Relaxed structures from a DFT study of Rh on Mo's site at the 1/2⟨111⟩ edge dislocation in Mo (Im-3m)

They can include metastable forms and reference structures, such as a clean host or a free molecule. Learned potentials proposed many of the starting structures, and made any amorphous part.

The defect in the dipole's cell (Mo608Rh), relaxed in PBEsol with the first 429 atoms held:
609
Lattice="39.4671 0 0 0.48 30.9928 -2.5555 0 0 7.6665" pbc="T T T"
Mo 0.737 15.525 -1.279
Mo 3.352 15.666 -1.283
Mo 16.553 15.688 -1.271
Mo 5.978 15.79 -1.285
Mo 13.926 15.808 -1.269
Mo 8.623 15.868 -1.281
Mo 11.278 15.875 -1.274
Mo 0.596 20.058 -1.292
Mo 3.249 20.169 -1.292
Mo 16.651 20.191 -1.264
Mo 5.921 20.255 -1.288
Mo 8.605 20.305 -1.281
Mo 11.294 20.31 -1.274
Mo 13.979 20.27 -1.267
Mo 39.84 24.508 -1.276
Mo 3.116 24.606 -1.279
Mo 16.776 24.633 -1.279
Mo 5.853 24.684 -1.278
Mo 8.585 24.732 -1.278
Mo 11.314 24.739 -1.277
Mo 14.043 24.704 -1.277
Mo 36.798 28.696 -1.271
Mo 39.632 28.833 -1.274
Mo 19.711 28.874 -1.284
Mo 2.982 28.958 -1.275
Mo 16.897 29.002 -1.282
Mo 5.782 29.067 -1.276
Mo 8.563 29.141 -1.276
Mo 14.105 29.103 -1.283
Mo 11.332 29.156 -1.281
Mo 7.921 9.15 -0.061
Mo 0.536 0.027 -0.001
Mo 17.433 0.123 -0.001
Mo 3.369 0.162 -0.002
Mo 6.193 0.287 -0.003
Mo 14.602 0.259 -0.001
Mo 8.998 0.365 -0.001
Mo 11.792 0.355 -0.001
Mo 26 4.092 0.002
Mo 28.751 4.053 -0.001
Mo 31.499 4.063 -0.003
Mo 34.255 4.121 -0.004
Mo 23.237 4.174 0.003
Mo 37.024 4.211 -0.005
Mo 0.342 4.321 -0.009
Mo 20.457 4.281 0.006
Mo 3.151 4.448 -0.015
Mo 17.654 4.41 0.012
Mo 6.005 4.602 -0.018
Mo 14.806 4.567 0.015
Mo 11.882 4.737 0
Mo 8.942 4.756 -0.001
Mo 26.061 8.509 -0.007
Mo 28.769 8.474 -0.003
Mo 31.477 8.481 0.001
Mo 34.185 8.527 0.005
Mo 23.36 8.578 -0.009
Mo 36.887 8.604 0.007
Mo 20.668 8.673 -0.008
Mo 39.581 8.703 0.005
Mo 2.783 8.817 0
Mo 17.996 8.785 -0.003
Mo 15.368 8.926 0.015
Mo 5.402 8.957 -0.021
Mo 10.372 9.237 0.008
Mo 36.768 13.08 0.011
Mo 20.845 13.179 -0.012
Mo 39.395 13.207 0.009
Mo 2.541 13.349 0.006
Mo 18.233 13.32 -0.008
Mo 5.145 13.5 0.004
Mo 15.631 13.474 -0.004
Mo 7.76 13.626 0.002
Mo 13.021 13.609 -0.001
Mo 10.391 13.67 0
Mo 39.271 17.75 -0.011
Mo 2.426 17.883 -0.013
Mo 5.066 17.995 -0.012
Mo 15.719 17.981 0.014
Mo 7.724 18.072 -0.007
Mo 10.396 18.096 0.002
Mo 13.065 18.064 0.01
Mo 39.064 22.264 -0.007
Mo 2.286 22.367 -0.008
Mo 15.813 22.448 0.007
Mo 4.986 22.452 -0.007
Mo 7.693 22.509 -0.004
Mo 10.401 22.529 0.001
Mo 13.109 22.507 0.004
Mo 38.8 26.642 0.008
Mo 2.124 26.756 0.004
Mo 4.898 26.854 0.002
Mo 7.657 26.924 0.001
Mo 10.407 26.95 0
Mo 13.156 26.926 -0.003
Mo 15.914 26.857 -0.004
Mo 35.763 30.797 -0.001
Mo 21.696 30.924 -0.001
Mo 38.594 30.931 -0.001
Mo 12.836 9.119 0.058
Mo 4.847 6.682 1.25
Mo 7.726 6.818 1.226
Mo 30.587 1.847 1.276
Mo 25.041 1.926 1.281
Mo 27.819 1.855 1.279
Mo 33.362 1.905 1.274
Mo 22.242 2.038 1.281
Mo 36.157 2.006 1.274
Mo 38.969 2.127 1.272
Mo 19.421 2.17 1.283
Mo 2.33 2.26 1.269
Mo 16.58 2.319 1.285
Mo 5.179 2.408 1.269
Mo 8.033 2.543 1.271
Mo 13.721 2.477 1.281
Mo 10.875 2.571 1.279
Mo 25.12 6.316 1.276
Mo 27.85 6.268 1.276
Mo 30.578 6.262 1.276
Mo 33.309 6.298 1.277
Mo 22.385 6.396 1.278
Mo 36.044 6.367 1.277
Mo 19.643 6.496 1.283
Mo 38.785 6.46 1.275
Mo 2.066 6.567 1.267
Mo 16.886 6.612 1.296
Mo 14.068 6.742 1.31
Mo 11.056 6.852 1.3
Mo 27.882 10.699 1.27
Mo 30.571 10.69 1.277
Mo 33.258 10.725 1.284
Mo 22.534 10.842 1.262
Mo 25.2 10.752 1.264
Mo 35.934 10.801 1.29
Mo 38.594 10.906 1.29
Mo 1.764 11.03 1.288
Mo 19.887 10.957 1.265
Mo 17.268 11.093 1.27
Mo 4.369 11.178 1.281
Mo 14.681 11.264 1.281
Mo 6.945 11.353 1.271
Mo 12.107 11.42 1.286
Mo 9.524 11.462 1.274
Mo 38.463 15.43 1.279
Mo 1.608 15.573 1.275
Mo 17.425 15.642 1.284
Mo 4.225 15.71 1.271
Mo 6.857 15.822 1.271
Mo 14.804 15.772 1.287
Mo 9.509 15.879 1.276
Mo 12.163 15.86 1.284
Mo 1.477 20.097 1.264
Mo 4.138 20.201 1.263
Mo 14.872 20.248 1.29
Mo 6.814 20.276 1.27
Mo 9.502 20.311 1.276
Mo 12.19 20.302 1.284
Mo 1.288 24.542 1.279
Mo 4.029 24.635 1.277
Mo 6.765 24.704 1.276
Mo 9.495 24.739 1.278
Mo 12.223 24.732 1.278
Mo 14.953 24.684 1.278
Mo 37.745 28.743 1.284
Mo 1.106 28.876 1.282
Mo 3.917 28.997 1.28
Mo 17.833 28.961 1.272
Mo 6.712 29.097 1.28
Mo 12.255 29.145 1.275
Mo 15.033 29.074 1.272
Mo 9.486 29.154 1.278
Mo 37.95 4.246 2.55
Mo 1.275 4.361 2.545
Mo 4.096 4.495 2.539
Mo 6.971 4.659 2.537
Mo 26.964 8.493 2.55
Mo 21.564 8.639 2.547
Mo 24.26 8.552 2.547
Mo 6.254 9.014 2.521
Mo 8.748 9.203 2.507
Mo 19.102 13.271 2.546
Mo 0.676 17.796 2.544
Mo 3.303 17.923 2.542
Mo 5.95 18.025 2.544
Mo 0.491 22.3 2.548
Mo 3.185 22.398 2.547
Mo 5.887 22.475 2.549
Mo 1.48 0.072 2.554
Mo 18.378 0.075 2.554
Mo 4.312 0.206 2.554
Mo 15.544 0.216 2.554
Mo 7.13 0.321 2.553
Mo 12.727 0.331 2.556
Mo 9.93 0.373 2.554
Mo 24.16 4.143 2.558
Mo 26.917 4.074 2.557
Mo 29.666 4.051 2.554
Mo 32.417 4.078 2.552
Mo 35.176 4.148 2.552
Mo 21.386 4.243 2.561
Mo 18.592 4.365 2.566
Mo 15.761 4.51 2.57
Mo 12.871 4.684 2.567
Mo 9.923 4.78 2.555
Mo 29.671 8.472 2.554
Mo 32.38 8.492 2.558
Mo 35.087 8.55 2.561
Mo 37.787 8.635 2.562
Mo 1.008 8.739 2.56
Mo 18.882 8.746 2.551
Mo 3.665 8.86 2.552
Mo 16.235 8.876 2.562
Mo 13.665 9.045 2.599
Mo 11.18 9.222 2.593
Mo 35.006 13.008 2.566
Mo 37.646 13.12 2.566
Mo 0.801 13.253 2.564
Mo 3.409 13.399 2.561
Mo 16.498 13.422 2.551
Mo 6.015 13.547 2.559
Mo 13.892 13.569 2.553
Mo 8.635 13.652 2.557
Mo 11.269 13.661 2.556
Mo 16.6 17.945 2.569
Mo 13.952 18.041 2.567
Mo 8.614 18.086 2.55
Mo 11.287 18.092 2.56
Mo 16.712 22.421 2.562
Mo 8.596 22.52 2.553
Mo 11.304 22.526 2.557
Mo 14.012 22.491 2.56
Mo 39.732 26.682 2.562
Mo 3.05 26.791 2.558
Mo 16.837 26.826 2.55
Mo 5.819 26.882 2.557
Mo 8.574 26.938 2.556
Mo 11.323 26.948 2.554
Mo 14.074 26.907 2.552
Mo 36.706 30.841 2.555
Mo 39.539 30.976 2.555
Mo 28.742 1.844 3.833
Mo 25.969 1.896 3.836
Mo 31.511 1.86 3.83
Mo 34.292 1.935 3.829
Mo 23.177 1.997 3.836
Mo 37.092 2.045 3.829
Mo 20.364 2.124 3.837
Mo 0.443 2.17 3.827
Mo 3.277 2.308 3.824
Mo 17.53 2.267 3.84
Mo 14.674 2.425 3.839
Mo 6.132 2.458 3.825
Mo 8.98 2.568 3.826
Mo 11.822 2.555 3.837
Mo 26.031 6.296 3.831
Mo 28.759 6.262 3.831
Mo 31.488 6.269 3.831
Mo 34.22 6.318 3.832
Mo 23.297 6.366 3.832
Mo 36.957 6.397 3.832
Mo 0.233 6.494 3.828
Mo 20.558 6.461 3.835
Mo 2.987 6.605 3.816
Mo 17.809 6.572 3.845
Mo 5.788 6.724 3.801
Mo 8.73 6.847 3.791
Mo 26.093 10.73 3.821
Mo 28.778 10.691 3.827
Mo 31.467 10.697 3.834
Mo 34.152 10.747 3.842
Mo 23.421 10.809 3.817
Mo 36.823 10.834 3.845
Mo 20.767 10.916 3.819
Mo 39.476 10.945 3.845
Mo 18.138 11.045 3.824
Mo 2.636 11.076 3.842
Mo 5.231 11.236 3.833
Mo 15.54 11.203 3.832
Mo 7.805 11.399 3.826
Mo 12.967 11.376 3.841
Mo 10.387 11.468 3.835
Mo 36.719 15.337 3.837
Mo 39.334 15.478 3.833
Mo 2.48 15.62 3.828
Mo 18.296 15.595 3.837
Mo 15.679 15.732 3.841
Mo 5.101 15.752 3.825
Mo 7.739 15.848 3.828
Mo 13.045 15.837 3.841
Mo 10.394 15.881 3.835
Mo 39.184 20.016 3.82
Mo 2.362 20.134 3.819
Mo 5.028 20.23 3.821
Mo 15.762 20.221 3.846
Mo 7.709 20.293 3.827
Mo 10.398 20.313 3.834
Mo 13.085 20.288 3.841
Mo 38.925 24.473 3.838
Mo 2.202 24.575 3.833
Mo 4.942 24.661 3.832
Mo 7.675 24.72 3.832
Mo 10.405 24.741 3.833
Mo 13.133 24.72 3.833
Mo 15.864 24.66 3.832
Mo 38.689 28.789 3.839
Mo 2.045 28.918 3.836
Mo 18.771 28.919 3.827
Mo 4.851 29.034 3.835
Mo 15.964 29.04 3.828
Mo 7.638 29.122 3.835
Mo 13.179 29.128 3.829
Mo 10.409 29.159 3.832
Mo 15.018 6.695 3.86
Mo 12.106 6.833 3.881
Mo 19.324 0.027 5.11
Mo 2.425 0.117 5.11
Mo 5.254 0.248 5.109
Mo 16.488 0.17 5.109
Mo 8.065 0.348 5.109
Mo 13.663 0.298 5.111
Mo 10.86 0.369 5.109
Mo 25.081 4.116 5.113
Mo 27.834 4.061 5.111
Mo 30.582 4.054 5.108
Mo 33.335 4.097 5.107
Mo 22.313 4.207 5.115
Mo 36.099 4.179 5.106
Mo 19.526 4.322 5.119
Mo 38.878 4.283 5.103
Mo 2.211 4.403 5.099
Mo 5.047 4.546 5.093
Mo 16.71 4.458 5.126
Mo 13.843 4.626 5.127
Mo 7.948 4.712 5.099
Mo 10.895 4.772 5.108
Mo 25.16 8.528 5.103
Mo 27.866 8.482 5.106
Mo 30.574 8.474 5.11
Mo 33.283 8.508 5.114
Mo 22.462 8.607 5.102
Mo 35.988 8.576 5.117
Mo 19.774 8.708 5.104
Mo 38.685 8.668 5.117
Mo 1.898 8.776 5.114
Mo 17.114 8.829 5.112
Mo 4.54 8.907 5.101
Mo 14.512 8.981 5.139
Mo 7.095 9.082 5.061
Mo 9.574 9.234 5.087
Mo 35.888 13.042 5.121
Mo 19.972 13.224 5.099
Mo 38.521 13.163 5.121
Mo 1.672 13.3 5.119
Mo 4.277 13.45 5.115
Mo 17.365 13.37 5.104
Mo 14.762 13.523 5.107
Mo 6.886 13.59 5.114
Mo 12.146 13.64 5.111
Mo 9.513 13.667 5.112
Mo 38.4 17.703 5.101
Mo 1.55 17.84 5.099
Mo 17.478 17.906 5.124
Mo 4.184 17.96 5.098
Mo 14.837 18.013 5.123
Mo 6.836 18.051 5.101
Mo 9.504 18.094 5.109
Mo 12.177 18.081 5.118
Mo 1.388 22.334 5.103
Mo 4.085 22.426 5.103
Mo 6.79 22.494 5.105
Mo 9.499 22.527 5.11
Mo 12.207 22.519 5.113
Mo 14.913 22.471 5.117
Mo 37.864 26.6 5.121
Mo 1.196 26.72 5.116
Mo 3.974 26.824 5.113
Mo 17.761 26.792 5.105
Mo 6.739 26.905 5.112
Mo 9.491 26.947 5.111
Mo 12.239 26.94 5.108
Mo 14.993 26.884 5.107
Mo 34.821 30.755 5.111
Mo 37.65 30.886 5.111
Mo 20.75 30.972 5.11
Mo 12.011 9.179 5.168
Mo 6.746 6.771 6.35
Mo 29.665 1.842 6.388
Mo 26.895 1.872 6.391
Mo 32.435 1.88 6.385
Mo 24.11 1.959 6.391
Mo 35.223 1.969 6.385
Mo 21.304 2.08 6.392
Mo 38.03 2.085 6.383
Mo 1.385 2.214 6.382
Mo 18.477 2.218 6.394
Mo 4.227 2.357 6.38
Mo 15.628 2.372 6.396
Mo 7.084 2.505 6.384
Mo 12.77 2.521 6.391
Mo 9.927 2.575 6.386
Mo 24.209 6.34 6.387
Mo 26.94 6.28 6.386
Mo 29.668 6.26 6.387
Mo 32.398 6.281 6.387
Mo 35.132 6.341 6.387
Mo 21.472 6.427 6.389
Mo 37.871 6.428 6.387
Mo 1.149 6.53 6.381
Mo 18.727 6.533 6.397
Mo 3.913 6.644 6.367
Mo 15.956 6.653 6.412
Mo 13.098 6.794 6.433
Mo 9.837 6.851 6.375
Mo 26.987 10.712 6.378
Mo 29.674 10.688 6.385
Mo 32.363 10.709 6.392
Mo 24.31 10.779 6.374
Mo 35.044 10.772 6.399
Mo 21.649 10.878 6.373
Mo 37.71 10.868 6.401
Mo 0.888 10.987 6.401
Mo 19.011 11 6.377
Mo 3.505 11.125 6.396
Mo 16.403 11.146 6.383
Mo 6.089 11.297 6.385
Mo 13.826 11.325 6.396
Mo 8.665 11.438 6.381
Mo 11.248 11.452 6.396
Mo 37.592 15.383 6.391
Mo 19.163 15.544 -1.278
Mo 27.078 19.603 -1.279
Mo 29.651 19.559 -1.288
Mo 32.235 19.635 -1.267
Mo 24.506 19.77 -1.296
Mo 34.816 19.789 -1.279
Mo 21.919 19.946 -1.278
Mo 37.426 19.93 -1.288
Mo 19.298 20.082 -1.269
Mo 28.182 24.127 -1.279
Mo 25.086 24.273 -1.328
Mo 22.274 24.426 -1.3
Mo 37.092 24.395 -1.264
Mo 19.517 24.542 -1.286
Mo 28.266 28.431 -1.277
Mo 31.107 28.444 -1.269
Mo 25.426 28.544 -1.284
Mo 33.958 28.561 -1.268
Mo 22.563 28.72 -1.285
Mo 31.403 24.174 -1.206
Mo 34.306 24.284 -1.245
Mo 26.359 21.906 -0.139
Mo 28.787 12.91 -0.007
Mo 31.46 12.92 0.003
Mo 26.12 12.955 -0.014
Mo 34.121 12.982 0.009
Mo 23.471 13.051 -0.018
Mo 28.796 17.346 -0.009
Mo 26.165 17.404 -0.002
Mo 31.424 17.371 -0.006
Mo 34.044 17.474 -0.004
Mo 23.562 17.564 -0.004
Mo 36.654 17.613 -0.007
Mo 20.961 17.72 0.003
Mo 18.349 17.861 0.011
Mo 28.82 21.807 0.003
Mo 33.781 22.01 0.031
Mo 23.816 22.108 -0.026
Mo 36.394 22.145 0.004
Mo 21.179 22.254 -0.004
Mo 18.507 22.363 0.004
Mo 30.201 26.242 0.012
Mo 27.267 26.26 -0.005
Mo 33.138 26.371 0.022
Mo 24.35 26.459 -0.018
Mo 35.993 26.513 0.017
Mo 21.497 26.631 -0.016
Mo 18.692 26.757 -0.008
Mo 30.144 30.629 0.002
Mo 27.351 30.657 0.001
Mo 32.947 30.689 0.003
Mo 24.54 30.77 -0.002
Mo 31.263 21.831 0.087
Mo 26.066 24.213 1.228
Mo 23.209 24.382 1.247
Mo 27.909 15.134 1.269
Mo 30.564 15.129 1.276
Mo 25.265 15.218 1.264
Mo 33.212 15.191 1.282
Mo 22.643 15.349 1.269
Mo 35.842 15.3 1.281
Mo 20.032 15.495 1.275
Mo 27.938 19.561 1.263
Mo 30.514 19.571 1.287
Mo 25.364 19.708 1.257
Mo 33.096 19.676 1.289
Mo 35.682 19.837 1.273
Mo 22.787 19.894 1.273
Mo 20.176 20.039 1.284
Mo 38.301 19.974 1.266
Mo 17.536 20.158 1.29
Mo 29.3 24.142 1.314
Mo 32.406 24.21 1.325
Mo 35.245 24.321 1.306
Mo 38.01 24.433 1.286
Mo 20.434 24.505 1.265
Mo 17.69 24.606 1.274
Mo 29.212 28.42 1.284
Mo 26.376 28.495 1.273
Mo 32.057 28.478 1.285
Mo 34.909 28.607 1.287
Mo 23.521 28.659 1.271
Mo 20.663 28.825 1.27
Mo 27.162 21.832 2.426
Mo 27.009 12.935 2.543
Mo 24.352 13.014 2.539
Mo 21.717 13.132 2.54
Mo 29.68 17.325 2.546
Mo 27.044 17.382 2.548
Mo 37.524 17.659 2.547
Mo 24.679 22.054 2.512
Mo 22.064 22.21 2.546
Mo 25.329 26.38 2.543
Mo 22.44 26.581 2.536
Mo 19.624 26.719 2.545
Mo 29.68 12.906 2.552
Mo 32.349 12.935 2.561
Mo 32.3 17.399 2.552
Mo 24.435 17.517 2.556
Mo 34.916 17.517 2.552
Mo 21.829 17.668 2.555
Mo 19.222 17.817 2.564
Mo 32.08 21.898 2.624
Mo 34.64 22.056 2.575
Mo 37.278 22.185 2.555
Mo 19.401 22.33 2.557
Mo 28.246 26.22 2.565
Mo 31.198 26.278 2.571
Mo 34.099 26.423 2.578
Mo 36.933 26.558 2.569
Mo 28.284 30.637 2.558
Mo 31.077 30.641 2.558
Mo 25.482 30.726 2.554
Mo 33.886 30.724 2.557
Mo 22.652 30.866 2.554
Mo 29.596 21.764 2.655
Mo 28.793 15.128 3.827
Mo 31.449 15.143 3.835
Mo 26.143 15.185 3.82
Mo 34.091 15.223 3.838
Mo 23.514 15.302 3.82
Mo 20.902 15.446 3.828
Mo 28.806 19.521 3.813
Mo 26.235 19.673 3.829
Mo 33.954 19.735 3.837
Mo 23.65 19.834 3.823
Mo 36.554 19.885 3.826
Mo 21.05 19.994 3.836
Mo 18.419 20.121 3.844
Mo 27.079 24.101 3.809
Mo 24.137 24.345 3.791
Mo 21.353 24.468 3.815
Mo 18.603 24.575 3.827
Mo 30.159 28.423 3.842
Mo 27.324 28.452 3.832
Mo 33.008 28.517 3.841
Mo 24.475 28.6 3.827
Mo 35.859 28.655 3.842
Mo 21.612 28.773 3.826
Mo 31.376 19.596 3.853
Mo 30.447 24.159 3.875
Mo 33.371 24.253 3.873
Mo 36.172 24.358 3.853
Rh 27.964 21.735 5.048
Mo 25.479 22.01 5.032
Mo 27.898 12.919 5.102
Mo 30.57 12.911 5.111
Mo 25.235 12.983 5.095
Mo 33.236 12.956 5.118
Mo 22.592 13.089 5.094
Mo 30.553 17.344 5.108
Mo 27.919 17.355 5.106
Mo 33.174 17.433 5.107
Mo 25.301 17.464 5.105
Mo 22.696 17.615 5.109
Mo 35.785 17.565 5.106
Mo 20.094 17.77 5.117
Mo 35.509 22.103 5.12
Mo 22.932 22.162 5.094
Mo 38.168 22.223 5.107
Mo 20.294 22.293 5.111
Mo 17.61 22.394 5.115
Mo 29.224 26.207 5.116
Mo 26.295 26.307 5.098
Mo 32.173 26.323 5.139
Mo 23.394 26.523 5.093
Mo 35.048 26.469 5.131
Mo 20.558 26.676 5.098
Mo 29.213 30.628 5.114
Mo 26.418 30.688 5.11
Mo 32.01 30.66 5.114
Mo 23.598 30.817 5.11
Mo 30.435 21.821 5.191
Mo 32.917 21.96 5.158
Mo 29.679 15.124 6.386
Mo 27.027 15.158 6.377
Mo 32.331 15.165 6.393
Mo 24.387 15.256 6.375
Mo 34.968 15.261 6.393
Mo 21.771 15.397 6.381
